Relaxed structures: R-3m Sr2NI(0001) on Fm-3m Be2C(111)

4 cells of Sr2NI(0001) on 7 of Be2C(111), with [2-1-10] along [2-31]; the film is strained by +1.1% and +1.1% in the plane and −0.5% along its normal. The learned potential PET-MAD placed the film on the substrate, for up to three pairs of terminations. DFT then relaxed up to 6 Å on each side of the interface, with the rest of the substrate held and the rest of the film rigid, and the same atoms of each slab alone.

The interface (112 Be, 56 C, 12 I, 12 N and 24 Sr atoms), relaxed in r2SCAN+rVV10:
216
Lattice="-1.5291 7.9457 0 -6.1166 -5.2971 0 0 0 57.6" pbc="T T F"
Be -6.116 -1.764 6.803
Be -3.058 -1.764 6.803
Be -4.587 0.885 6.803
Be -1.529 0.885 6.803
Be -6.116 3.534 6.803
Be -3.058 3.534 6.803
Be -1.529 6.182 6.803
C -6.115 -3.531 7.276
C -4.586 -0.882 7.276
C -1.528 -0.882 7.276
C -6.115 1.767 7.276
C -3.057 1.767 7.276
C -4.586 4.415 7.276
C -1.528 4.415 7.276
Be -6.116 -5.296 7.897
Be -4.586 -2.647 7.897
Be -6.115 0.002 7.897
Be -3.057 0.001 7.897
Be -4.586 2.65 7.897
Be -1.528 2.65 7.897
Be -3.057 5.299 7.897
Be -6.115 -3.53 9.152
Be -4.586 -0.882 9.152
Be -1.528 -0.882 9.152
Be -6.115 1.767 9.152
Be -3.057 1.767 9.152
Be -4.586 4.415 9.152
Be -1.528 4.415 9.152
C -4.587 -2.648 9.788
C -6.116 0.001 9.788
C -3.058 0.001 9.788
C 0 0.001 9.788
C -4.587 2.649 9.788
C -1.529 2.649 9.788
C -3.058 5.298 9.788
Be -6.116 -1.765 10.397
Be -3.058 -1.765 10.397
Be -4.587 0.883 10.397
Be -1.529 0.883 10.397
Be -6.116 3.532 10.397
Be -3.058 3.532 10.397
Be -1.529 6.181 10.397
Be -4.587 -2.649 11.639
Be -6.117 0 11.639
Be -3.058 0 11.639
Be 0 0 11.639
Be -4.587 2.649 11.639
Be -1.529 2.649 11.639
Be -3.058 5.297 11.639
C -6.117 -1.766 12.264
C -3.058 -1.766 12.264
C -4.587 0.883 12.264
C -1.529 0.883 12.264
C -6.117 3.531 12.264
C -3.058 3.531 12.264
C -1.529 6.18 12.264
Be -6.117 -3.531 12.888
Be -4.587 -0.883 12.888
Be -1.529 -0.883 12.888
Be -6.117 1.766 12.888
Be -3.058 1.766 12.888
Be -4.587 4.414 12.888
Be -1.529 4.414 12.888
Be -6.117 -1.766 14.136
Be -3.058 -1.766 14.136
Be -4.587 0.883 14.136
Be -1.529 0.883 14.136
Be -6.117 3.531 14.136
Be -3.058 3.531 14.136
Be -1.529 6.18 14.136
C -6.117 -3.531 14.761
C -4.587 -0.883 14.761
C -1.529 -0.883 14.761
C -6.117 1.766 14.761
C -3.058 1.766 14.761
C -4.587 4.414 14.761
C -1.529 4.414 14.761
Be -4.587 -2.649 15.385
Be -6.117 0 15.385
Be -3.058 0 15.385
Be 0 0 15.385
Be -4.587 2.649 15.385
Be -1.529 2.649 15.385
Be -3.058 5.297 15.385
Be -6.117 -3.531 16.634
Be -4.587 -0.883 16.634
Be -1.529 -0.883 16.634
Be -6.117 1.766 16.634
Be -3.058 1.766 16.634
Be -4.587 4.414 16.634
Be -1.529 4.414 16.634
C -4.587 -2.649 17.258
C -6.117 0 17.258
C -3.058 0 17.258
C 0 0 17.258
C -4.587 2.649 17.258
C -1.529 2.649 17.258
C -3.058 5.297 17.258
Be -6.117 -1.766 17.882
Be -3.058 -1.766 17.882
Be -4.587 0.883 17.882
Be -1.529 0.883 17.882
Be -6.117 3.531 17.882
Be -3.058 3.531 17.882
Be -1.529 6.18 17.882
Be -4.587 -2.649 19.131
Be -6.117 0 19.131
Be -3.058 0 19.131
Be 0 0 19.131
Be -4.587 2.649 19.131
Be -1.529 2.649 19.131
Be -3.058 5.297 19.131
C -6.117 -1.766 19.755
C -3.058 -1.766 19.755
C -4.587 0.883 19.755
C -1.529 0.883 19.755
C -6.117 3.531 19.755
C -3.058 3.531 19.755
C -1.529 6.18 19.755
Be -6.117 -3.531 20.379
Be -4.587 -0.883 20.379
Be -1.529 -0.883 20.379
Be -6.117 1.766 20.379
Be -3.058 1.766 20.379
Be -4.587 4.414 20.379
Be -1.529 4.414 20.379
Be -6.116 -1.766 21.625
Be -3.058 -1.764 21.624
Be -4.587 0.884 21.625
Be -1.529 0.882 21.626
Be -6.115 3.531 21.626
Be -3.057 3.531 21.625
Be -1.528 6.181 21.624
C -6.115 -3.529 22.249
C -4.587 -0.885 22.249
C -1.529 -0.884 22.247
C -6.114 1.764 22.242
C -3.055 1.765 22.246
C -4.587 4.418 22.249
C -1.53 4.414 22.25
Be -4.589 -2.647 22.859
Be -6.116 -0.001 22.861
Be -3.058 -0.001 22.867
Be -7.641 2.647 22.865
Be -4.582 2.649 22.863
Be -1.529 2.647 22.864
Be -3.058 5.3 22.857
Be -4.587 -0.875 24.148
Be -1.525 -0.874 24.146
Be -6.107 1.763 24.135
Be -3.057 1.758 24.148
Be -4.586 4.414 24.145
Be -1.528 4.415 24.146
Be -6.122 -3.538 24.151
C -4.586 -2.649 24.784
C -6.117 -0.002 24.766
C -3.059 -0.001 24.769
C -7.637 2.645 24.753
C -1.529 2.65 24.778
C -4.583 2.653 24.75
C -3.055 5.299 24.781
Be -6.119 -1.764 25.242
Be -3.057 -1.76 25.244
Be -6.113 3.523 25.237
Be -3.06 3.528 25.238
Be -1.52 6.185 25.239
Be -4.586 0.887 25.275
Be -1.527 0.877 25.285
I -1.212 0.352 28.235
I -5.068 1.507 28.242
Sr -5.788 -0.565 30.639
Sr -2.77 2.014 30.57
Sr -6.573 3.332 30.562
Sr -3.485 6.094 30.609
N -6.558 -2.784 31.898
N -3.511 -0.163 31.919
N -7.334 1.161 31.912
N -4.263 3.851 31.872
Sr -4.268 -2.37 33.187
Sr -1.205 0.311 33.206
Sr -5.032 1.627 33.205
Sr -1.985 4.256 33.186
I -5.797 -0.588 35.715
I -2.739 2.061 35.715
I -6.562 3.385 35.715
I -3.504 6.034 35.715
Sr -6.563 -2.794 38.245
Sr -3.505 -0.146 38.245
Sr -7.327 1.178 38.245
Sr -4.269 3.827 38.245
N -4.269 -2.351 39.552
N -1.211 0.297 39.552
N -5.034 1.621 39.552
N -1.975 4.27 39.552
Sr -5.798 -0.586 40.858
Sr -2.739 2.063 40.858
Sr -6.562 3.387 40.858
Sr -3.504 6.035 40.858
I -6.562 -2.795 43.389
I -3.504 -0.146 43.389
I -7.327 1.178 43.389
I -4.268 3.827 43.389
Sr -4.262 -2.335 45.921
Sr -1.217 0.282 45.89
Sr -5.04 1.606 45.89
Sr -1.968 4.286 45.921
N -5.808 -0.615 47.224
N -2.737 2.078 47.177
N -6.56 3.402 47.177
N -3.515 6.007 47.224
Sr -6.579 -2.845 48.48
Sr -4.285 3.776 48.48
Sr -3.481 -0.075 48.561
Sr -7.304 1.25 48.561
I -1.198 0.338 50.898
I -5.021 1.663 50.898

The strained slab of R-3m Sr2NI(0001) alone (12 I, 12 N and 24 Sr atoms), relaxed in r2SCAN+rVV10:
48
Lattice="-1.5291 7.9457 0 -6.1166 -5.2971 0 0 0 35.84" pbc="T T F"
I -1.209 0.261 6.571
I -5.036 1.584 6.571
Sr -2.747 2.006 8.917
Sr -6.569 3.33 8.918
Sr -5.763 -0.523 8.998
Sr -3.469 6.099 8.998
N -6.542 -2.766 10.248
N -4.247 3.856 10.247
N -3.494 -0.149 10.289
N -7.316 1.175 10.289
Sr -4.26 -2.362 11.549
Sr -1.966 4.259 11.549
Sr -1.19 0.323 11.577
Sr -5.012 1.646 11.578
I -5.783 -0.578 14.083
I -2.724 2.07 14.083
I -6.547 3.395 14.083
I -3.489 6.043 14.083
Sr -6.548 -2.785 16.613
Sr -3.49 -0.137 16.613
Sr -7.313 1.188 16.613
Sr -4.255 3.836 16.613
N -4.254 -2.342 17.92
N -1.196 0.306 17.92
N -5.019 1.631 17.92
N -1.961 4.279 17.92
Sr -5.783 -0.577 19.227
Sr -2.725 2.072 19.227
Sr -6.548 3.396 19.227
Sr -3.489 6.045 19.227
I -6.547 -2.785 21.757
I -3.489 -0.137 21.757
I -7.312 1.187 21.757
I -4.254 3.836 21.757
Sr -4.248 -2.326 24.29
Sr -1.202 0.291 24.258
Sr -5.025 1.615 24.258
Sr -1.954 4.295 24.29
N -2.723 2.087 25.545
N -6.546 3.412 25.545
N -5.794 -0.605 25.593
N -3.5 6.016 25.593
Sr -6.564 -2.836 26.848
Sr -4.271 3.786 26.848
Sr -3.466 -0.065 26.929
Sr -7.289 1.259 26.929
I -1.184 0.348 29.267
I -5.006 1.672 29.267
